Relaxed crystal structures

RbPt3Al4 (P4/mmm), relaxed in r2SCAN:
{"group": "P4/mmm", "cell": {"a": 4.206, "c": 9.577}, "sites": [["Rb", "1a", 0, 0, 0], ["Al", "4i", 0, 0.5, 0.3483], ["Pt", "1b", 0, 0, 0.5], ["Pt", "2h", 0.5, 0.5, 0.2136]]}

RbIr4P3 (P4/mmm), relaxed in r2SCAN:
{"group": "P4/mmm", "cell": {"a": 3.913, "c": 9.639}, "sites": [["Rb", "1a", 0, 0, 0], ["Ir", "4i", 0, 0.5, 0.3505], ["P", "1b", 0, 0, 0.5], ["P", "2h", 0.5, 0.5, 0.22]]}

RbPt4Si3 (P4/mmm), relaxed in r2SCAN:
{"group": "P4/mmm", "cell": {"a": 3.93, "c": 10.415}, "sites": [["Rb", "1a", 0, 0, 0], ["Pt", "4i", 0, 0.5, 0.3533], ["Si", "1b", 0, 0, 0.5], ["Si", "2h", 0.5, 0.5, 0.2177]]}

RbPd4Ge3 (P4/mmm), relaxed in r2SCAN:
{"group": "P4/mmm", "cell": {"a": 3.959, "c": 10.708}, "sites": [["Rb", "1a", 0, 0, 0], ["Pd", "4i", 0, 0.5, 0.3516], ["Ge", "1b", 0, 0, 0.5], ["Ge", "2h", 0.5, 0.5, 0.2085]]}

RbPt4Ge3 (P4/mmm), relaxed in r2SCAN:
{"group": "P4/mmm", "cell": {"a": 3.961, "c": 10.74}, "sites": [["Rb", "1a", 0, 0, 0], ["Pt", "4i", 0, 0.5, 0.3491], ["Ge", "1b", 0, 0, 0.5], ["Ge", "2h", 0.5, 0.5, 0.2066]]}

RbIr4Ge3 (P4/mmm), relaxed in r2SCAN:
{"group": "P4/mmm", "cell": {"a": 4.12, "c": 9.528}, "sites": [["Rb", "1a", 0, 0, 0], ["Ir", "4i", 0, 0.5, 0.3495], ["Ge", "1b", 0, 0, 0.5], ["Ge", "2h", 0.5, 0.5, 0.2188]]}

RbPd4H3 (P4/mmm), relaxed in PBEsol:
{"group": "P4/mmm", "cell": {"a": 3.743, "c": 8.4}, "sites": [["Rb", "1a", 0, 0, 0], ["Pd", "4i", 0, 0.5, 0.3413], ["H", "1b", 0, 0, 0.5], ["H", "2h", 0.5, 0.5, 0.3061]]}

RbIr4Si3 (P4/mmm), relaxed in r2SCAN:
{"group": "P4/mmm", "cell": {"a": 4.061, "c": 9.421}, "sites": [["Rb", "1a", 0, 0, 0], ["Ir", "4i", 0, 0.5, 0.3509], ["Si", "1b", 0, 0, 0.5], ["Si", "2h", 0.5, 0.5, 0.2332]]}

RbIrSi (P4/nmm), relaxed in r2SCAN:
{"group": "P4/nmm", "origin": 2, "cell": {"a": 4.107, "c": 11.354}, "sites": [["Ir", "2a", 0.75, 0.25, 0], ["Si", "2c", 0.25, 0.25, 0.1047], ["Rb", "2c", 0.25, 0.25, 0.7223]]}
